Relaxed surfaces of SrNdAlGeO6 (C2/c)

Miller indices refer to the conventional cell with roughly a = 7.6 Å, b = 7.6 Å, c = 7.5 Å, beta = 90.0°. A slab's termination, or an adsorbate's site, needn't be the most stable one. Unless it was free, the lattice is the bulk crystal's, which may come from another functional.

A (10-1) slab (8 Al, 8 Ge, 8 Nd, 48 O and 8 Sr atoms), relaxed in r2SCAN:
80
Lattice="7.6175 0 0 0 10.6601 0 0 0 25.9165" pbc="T T F"
O 5.597 0.204 7.867
O 2.038 2.431 7.943
O 5.829 5.534 7.867
O 1.771 7.761 7.943
Sr 0.029 1.366 8.691
Sr 3.78 6.696 8.691
Nd 3.785 1.36 8.91
Nd 0.024 6.69 8.91
O 3.85 4.019 8.963
O 0.051 4.076 9.022
O 7.576 9.349 8.963
O 3.758 9.406 9.022
Al 1.942 3.809 9.065
Ge 5.717 4.225 9.057
Al 1.866 9.139 9.065
Ge 5.71 9.555 9.057
O 5.733 2.543 9.917
O 5.693 7.873 9.917
O 1.904 0.192 10.018
O 1.905 5.522 10.018
O 1.884 2.87 10.604
O 5.773 5.196 10.581
O 1.924 8.201 10.604
O 5.654 10.526 10.581
O 3.798 1.334 11.543
O 0.011 6.664 11.543
Ge 1.889 1.335 11.605
Al 5.721 1.389 11.61
Nd 0.028 4.02 11.633
Sr 3.825 4.043 11.648
Ge 1.92 6.665 11.605
Al 5.705 6.72 11.61
Nd 3.781 9.35 11.633
Sr 7.601 9.373 11.648
O 0.002 1.408 11.666
O 3.806 6.738 11.666
O 5.763 2.896 12.726
O 1.872 5.18 12.735
O 5.663 8.226 12.726
O 1.937 10.511 12.735
O 5.746 0.218 13.182
O 1.854 2.503 13.19
O 5.681 5.549 13.182
O 1.955 7.833 13.19
Sr 3.793 1.356 14.269
Nd 7.59 1.379 14.283
Al 1.897 4.009 14.306
O 7.615 3.991 14.25
Ge 5.729 4.064 14.311
Sr 0.016 6.686 14.269
Nd 3.837 6.709 14.283
Al 1.912 9.339 14.306
O 3.811 9.321 14.25
Ge 5.697 9.394 14.311
O 3.82 4.065 14.374
O 7.606 9.395 14.374
O 1.845 0.203 15.336
O 5.733 2.528 15.313
O 1.964 5.533 15.336
O 5.693 7.859 15.313
O 5.714 5.207 15.899
O 5.712 10.537 15.899
O 1.884 2.856 15.999
O 1.924 8.186 15.999
Ge 1.901 1.174 16.86
O 7.567 1.323 16.895
Al 5.675 1.59 16.852
Ge 1.908 6.504 16.86
O 3.86 6.653 16.895
Al 5.751 6.92 16.852
O 3.767 1.38 16.953
Nd 3.832 4.039 17.007
O 0.041 6.71 16.953
Nd 7.594 9.369 17.007
Sr 7.589 4.033 17.226
Sr 3.837 9.363 17.226
O 5.58 2.968 17.973
O 2.021 5.195 18.049
O 5.847 8.298 17.973
O 1.788 10.525 18.049

A (101) slab (8 Al, 8 Ge, 8 Nd, 48 O and 8 Sr atoms), relaxed in r2SCAN:
80
Lattice="7.6175 0 0 0 10.6615 0 0 0 25.9055" pbc="T T F"
O 1.803 0.211 7.862
O 5.847 2.443 7.936
O 2.006 5.542 7.862
O 5.579 7.774 7.936
Sr 3.825 1.369 8.687
Sr 7.601 6.699 8.687
Nd 7.578 1.37 8.904
Nd 3.848 6.701 8.904
O 0.034 4.026 9.025
O 3.859 4.09 8.957
Ge 1.941 4.231 9.05
O 3.775 9.357 9.025
O 7.567 9.42 8.957
Ge 1.868 9.562 9.05
Al 5.719 3.816 9.062
Al 5.708 9.147 9.062
O 1.915 2.551 9.907
O 1.894 7.881 9.907
O 5.7 0.202 10.015
O 5.726 5.533 10.015
O 5.763 2.877 10.6
O 1.886 5.202 10.575
O 5.663 8.208 10.6
O 1.923 10.533 10.575
O 0.001 1.415 11.535
O 3.807 6.746 11.535
Ge 5.703 1.338 11.6
Al 1.917 1.39 11.607
Nd 0.018 4.047 11.628
Sr 3.824 4.024 11.642
Al 1.892 6.721 11.607
Ge 5.723 6.669 11.6
Nd 3.79 9.378 11.628
Sr 7.602 9.355 11.642
O 3.814 1.325 11.664
O 7.613 6.656 11.664
O 1.872 2.892 12.719
O 5.757 5.177 12.731
O 1.937 8.223 12.719
O 5.67 10.507 12.731
O 1.948 0.2 13.174
O 5.68 2.485 13.187
O 1.861 5.531 13.174
O 5.746 7.816 13.187
O 0.005 4.052 14.242
O 3.804 9.383 14.242
Nd 3.827 1.329 14.278
Sr 0.015 1.352 14.264
Ge 1.895 4.039 14.305
Al 5.726 3.987 14.299
Sr 3.793 6.683 14.264
Nd 7.599 6.66 14.278
Al 5.701 9.317 14.299
Ge 1.914 9.37 14.305
O 3.81 3.962 14.371
O 7.616 9.293 14.371
O 5.695 0.175 15.331
O 1.954 2.5 15.305
O 5.732 5.505 15.331
O 1.855 7.83 15.305
O 1.891 5.174 15.891
O 1.918 10.505 15.891
O 5.724 2.826 15.998
O 5.702 8.157 15.998
Al 1.91 1.561 16.843
Al 1.899 6.891 16.843
Ge 5.75 1.145 16.856
O 0.05 1.287 16.948
O 3.843 1.35 16.88
Ge 5.676 6.476 16.856
O 3.758 6.618 16.948
O 7.583 6.681 16.88
Nd 3.769 4.006 17.001
Nd 0.039 9.337 17.001
Sr 0.016 4.008 17.219
Sr 3.793 9.339 17.219
O 2.039 2.934 17.969
O 5.611 5.165 18.043
O 1.77 8.264 17.969
O 5.815 10.496 18.043

A (112) slab (8 Al, 8 Ge, 8 Nd, 48 O and 8 Sr atoms), relaxed in r2SCAN with the first 26 atoms held:
80
Lattice="5.3642 0 0 0.0884 13.1029 0 0 0 27.8436" pbc="T T F"
O 0.188 9.691 11.687
O 4.149 11.941 12.178
O 1.343 5.471 12.358
O 1.398 12.032 12.352
O 4.114 5.604 12.499
Ge 5.386 4.355 13.139
Nd 0.068 7.651 13.125
O 2.565 7.735 13.073
Al 5.43 10.907 13.139
O 2.843 0.975 13.204
Nd 5.34 1.06 13.152
O 1.294 3.107 13.778
O 4.065 3.24 13.919
O 4.098 9.782 13.925
O 1.347 9.873 14.099
O 5.308 12.122 14.59
Al 2.682 2.159 14.678
Sr 2.719 5.447 14.67
Ge 2.726 8.711 14.678
Sr 2.733 11.974 14.687
O 0.144 5.299 14.766
O 4.105 7.549 15.257
O 1.298 1.079 15.438
O 1.353 7.64 15.431
O 4.069 1.212 15.578
O 2.521 3.343 16.152
O 2.896 11.748 7.33
O 2.608 5.294 7.372
Sr 2.677 0.806 8.036
Sr 2.723 7.521 8.307
O 5.294 7.446 8.645
O 0.155 0.792 8.692
Ge 2.677 4.244 8.685
Al 2.782 10.831 8.715
O 3.903 3.059 9.05
O 1.45 9.789 9.246
O 1.189 3.485 9.272
O 4.172 9.962 9.39
Al 5.344 2.127 9.905
Ge 0.077 8.709 9.958
O 2.629 12.144 9.986
O 2.927 5.425 10.086
Nd 0.109 12.103 10.062
Nd 0.038 5.558 10.167
O 1.387 7.509 10.759
O 4.081 1.061 10.919
O 4.133 7.654 10.965
O 1.309 1.184 11.067
O 5.23 3.404 11.529
Ge 2.684 0.025 11.579
Sr 2.684 3.2 11.584
Al 2.747 6.589 11.596
Sr 2.769 9.8 11.576
Nd 5.381 3.271 16.098
Nd 5.382 9.848 16.129
Al 5.371 6.503 16.151
Ge 5.445 13.061 16.183
O 2.932 9.689 16.34
O 1.328 11.79 16.825
O 4.088 5.341 16.949
O 4.147 11.956 17.055
O 1.282 5.487 17.157
Sr 2.648 7.569 17.717
O 5.187 7.656 17.681
O 0.153 0.959 17.767
Sr 2.708 1.029 17.751
Ge 2.671 4.346 17.836
Al 2.729 10.92 17.886
O 4.038 3.16 18.426
O 1.385 9.684 18.534
O 1.272 3.334 18.665
O 4.115 9.95 18.903
Al 5.358 2.177 19.079
Ge 5.375 8.76 19.12
O 2.919 5.506 19.229
Nd 5.258 5.5 19.161
O 2.446 12.159 19.171
Nd 0.181 12.176 19.318
O 5.2 1.043 20.324
O 0.156 7.544 20.304

A (11-2) slab (8 Al, 8 Ge, 8 Nd, 48 O and 8 Sr atoms), relaxed in r2SCAN with the first 26 atoms held:
80
Lattice="5.3642 0 0 -0.0898 13.1017 0 0 0 27.8322" pbc="T T F"
O 0.054 9.955 11.688
O 4.025 7.72 12.174
O 1.31 1.073 12.34
O 1.254 7.633 12.347
O 4.061 0.94 12.485
Al 5.342 2.196 13.13
Nd 5.295 5.491 13.143
Ge 5.297 8.747 13.13
O 2.432 11.925 13.054
Nd -0.066 12.003 13.116
O 2.798 5.569 13.205
O 1.259 3.452 13.774
O 4.01 3.319 13.919
O 3.976 9.861 13.913
O 1.205 9.773 14.086
O 5.175 7.538 14.572
Sr 2.675 1.104 14.661
Ge 2.638 4.392 14.67
Sr 2.6 7.679 14.678
Al 2.593 10.943 14.67
O 0.1 1.245 14.767
O 3.98 12.112 15.254
O 1.265 5.465 15.42
O 1.209 12.025 15.426
O 4.016 5.332 15.565
O 2.477 3.215 16.134
O 2.767 7.843 7.293
O 1.801 1.187 7.818
Sr 2.47 12.134 8.232
Sr 2.693 5.555 8.294
O 5.002 12.201 8.592
O 0.052 5.728 8.705
Ge 2.628 8.784 8.678
Al 2.641 2.307 8.777
O 4.111 3.273 8.915
O 1.28 9.827 9.14
O 1.431 3.426 9.372
O 4.026 9.613 9.383
Nd 0.102 1.015 9.821
Al 5.242 10.993 9.909
Ge 5.318 4.377 9.956
O 2.446 7.512 9.974
O 2.983 1.181 10.146
Nd -0.03 7.55 10.13
O 1.32 12.153 10.629
O 3.922 5.455 10.806
O 4.014 11.973 10.992
O 1.161 5.454 11.097
O 5.19 3.212 11.481
Sr 2.644 3.32 11.62
Al 2.61 6.515 11.58
Sr 2.622 9.893 11.57
Ge 2.643 13.1 11.574
Nd 5.333 3.242 16.092
Nd 5.251 9.845 16.129
Ge 5.33 0.044 16.17
Al 5.312 6.591 16.152
O 2.786 9.951 16.368
O 4.046 1.194 16.93
O 1.194 7.859 16.855
O 4.009 7.7 17.048
O 1.227 1.061 17.183
O 5.069 11.949 17.644
Sr 2.65 5.504 17.677
O 0.111 5.611 17.77
Sr 2.502 12.089 17.811
Al 2.647 2.152 17.869
Ge 2.612 8.769 17.868
O 3.989 3.444 18.401
O 1.224 9.875 18.56
O 1.256 3.263 18.734
O 3.988 9.679 18.827
Ge 5.315 4.382 19.093
Al 5.244 10.883 19.095
O 2.936 1.018 19.248
O 2.373 7.499 19.156
Nd 0.022 7.594 19.17
Nd 5.201 0.957 19.278
O 0.042 12.105 20.25
O 5.148 5.505 20.359
